Relaxed point defects in MgRaCl4 (I41/a)

Each is one defect in a periodic cell, named by the atoms that it adds and removes. Nearby atoms may have rearranged, and its site needn't be the most stable one. Unless it was free, the lattice is the bulk crystal's, which may come from another functional.

One Cl vacancy (Cl31Mg8Ra8, charge +1), relaxed in r2SCAN+rVV10:
47
Lattice="-6.8413 -6.8413 0 6.8413 -6.8413 0 0 0 15.241" pbc="T T T"
Cl 5.288 -6.206 0.568
Cl -1.631 -6.196 0.677
Cl 1.859 -4.162 0.687
Cl 1.901 -11.116 0.828
Mg -0.397 -11.099 1.028
Ra -3.546 -8.432 1.933
Mg 0.065 -5.107 1.895
Ra 3.47 -8.495 1.968
Cl -1.053 -10.113 3.021
Cl -0.868 -3.293 3.088
Cl 1.061 -6.764 3.23
Cl 4.638 -6.758 4.426
Cl -2.566 -6.727 4.424
Cl 2.416 -10.171 4.515
Cl 2.449 -3.348 4.498
Ra -0.093 -8.508 5.714
Mg 3.443 -5.149 5.688
Mg -3.535 -5.075 5.803
Ra -0.089 -1.881 5.862
Cl -5.288 -6.198 6.864
Cl 1.707 -6.146 6.926
Cl -1.743 -10.94 6.977
Cl -1.798 -4.193 7.096
Cl 1.696 -9.629 8.226
Cl -1.757 -7.565 8.299
Cl 5.011 -7.522 8.277
Cl 1.701 -2.76 8.357
Ra -0.027 -12.017 9.506
Mg 3.386 -8.654 9.533
Mg -3.425 -8.581 9.603
Ra 0.03 -5.216 9.557
Cl -4.455 -6.849 10.803
Cl -2.363 -3.454 10.799
Cl -2.377 -10.28 10.854
Cl 2.301 -7.059 10.902
Cl 1.027 -10.392 12.119
Cl -1.085 -6.944 12.073
Cl 5.805 -6.909 12.059
Cl 1.019 -3.497 12.113
Mg 0.147 -8.541 13.202
Ra 3.407 -5.223 13.302
Ra -3.343 -5.135 13.347
Mg 0.015 -1.745 13.315
Cl -5.064 -7.583 14.526
Cl -1.503 -9.638 14.675
Cl 1.707 -7.598 14.655
Cl -1.639 -2.746 14.658

One Cl vacancy (Cl31Mg8Ra8, charge -1), loosely relaxed in r2SCAN+rVV10:
47
Lattice="-6.8413 -6.8413 0 6.8413 -6.8413 0 0 0 15.241" pbc="T T T"
Cl -1.614 -6.21 0.575
Cl 5.187 -6.154 0.651
Cl 1.723 -4.12 0.65
Cl 1.817 -11.065 0.777
Ra 3.445 -8.547 1.847
Mg 0.007 -5.136 1.884
Ra -3.445 -8.509 1.957
Mg 0.345 -12.608 2.445
Cl -1.005 -10.36 3.149
Cl 1.013 -6.842 3.137
Cl -1.065 -3.499 3.168
Cl 2.356 -3.434 4.448
Cl 2.463 -10.134 4.511
Cl 4.315 -6.86 4.493
Cl -2.401 -6.812 4.475
Ra 0.035 -1.552 5.548
Ra -0.05 -8.601 5.644
Mg -3.431 -5.08 5.676
Mg 3.371 -5.117 5.717
Cl -1.717 -4.042 6.921
Cl -1.803 -10.922 7.014
Cl -5.113 -6.07 7
Cl 1.648 -6.14 6.95
Cl -1.739 -7.498 8.244
Cl 5.097 -7.506 8.222
Cl 1.68 -2.653 8.242
Cl 1.652 -9.519 8.285
Ra -0.031 -11.963 9.515
Mg -3.434 -8.519 9.509
Mg 3.395 -8.512 9.496
Ra -0.03 -5.074 9.486
Cl -2.424 -10.225 10.776
Cl -4.439 -6.805 10.767
Cl 2.41 -6.787 10.75
Cl -2.44 -3.372 10.771
Cl 5.828 -6.894 12.043
Cl -1.051 -6.815 12.037
Cl 0.979 -10.241 12.059
Cl 1.041 -3.445 12.067
Mg -0.052 -8.524 13.307
Mg 0.039 -1.725 13.324
Ra 3.489 -5.152 13.392
Ra -3.465 -5.086 13.388
Cl -5.033 -7.606 14.496
Cl 1.717 -7.576 14.521
Cl -1.743 -9.531 14.556
Cl -1.627 -2.779 14.586

One Cl vacancy (Cl31Mg8Ra8, atomic moments summing to 0.2 μB), relaxed in r2SCAN+rVV10:
47
Lattice="-6.8413 -6.8413 0 6.8413 -6.8413 0 0 0 15.241" pbc="T T T"
Cl -1.648 -6.183 0.61
Cl 1.744 -4.146 0.649
Cl 5.209 -6.165 0.68
Cl 1.752 -11.074 0.777
Ra -3.406 -8.551 1.894
Ra 3.406 -8.549 1.887
Mg 0.008 -5.124 1.89
Mg 0.127 -12.234 2.145
Cl -0.986 -10.322 3.139
Cl -1.013 -3.409 3.134
Cl 1.012 -6.82 3.172
Cl -2.49 -6.814 4.433
Cl 4.473 -6.792 4.414
Cl 2.401 -3.404 4.439
Cl 2.418 -10.209 4.484
Ra -0.052 -8.548 5.697
Mg -3.432 -5.091 5.727
Mg 3.415 -5.121 5.69
Ra 0.006 -1.673 5.669
Cl -5.181 -6.1 6.928
Cl 1.693 -6.132 6.929
Cl -1.771 -10.92 6.992
Cl -1.708 -4.083 6.955
Cl -1.76 -7.484 8.245
Cl 5.095 -7.519 8.233
Cl 1.688 -9.548 8.263
Cl 1.692 -2.686 8.265
Ra -0.023 -11.972 9.514
Mg 3.412 -8.552 9.515
Mg -3.429 -8.533 9.529
Ra 0.003 -5.112 9.517
Cl -2.405 -10.235 10.785
Cl -4.446 -6.823 10.777
Cl 2.411 -6.839 10.776
Cl -2.41 -3.403 10.787
Cl 1.007 -10.253 12.063
Cl 5.835 -6.88 12.07
Cl -1.043 -6.831 12.06
Cl 1.047 -3.438 12.086
Mg -0.021 -8.539 13.3
Mg 0.016 -1.737 13.336
Ra 3.464 -5.16 13.35
Ra -3.451 -5.12 13.357
Cl -1.699 -9.575 14.573
Cl -5.104 -7.575 14.575
Cl 1.718 -7.581 14.56
Cl -1.674 -2.761 14.606
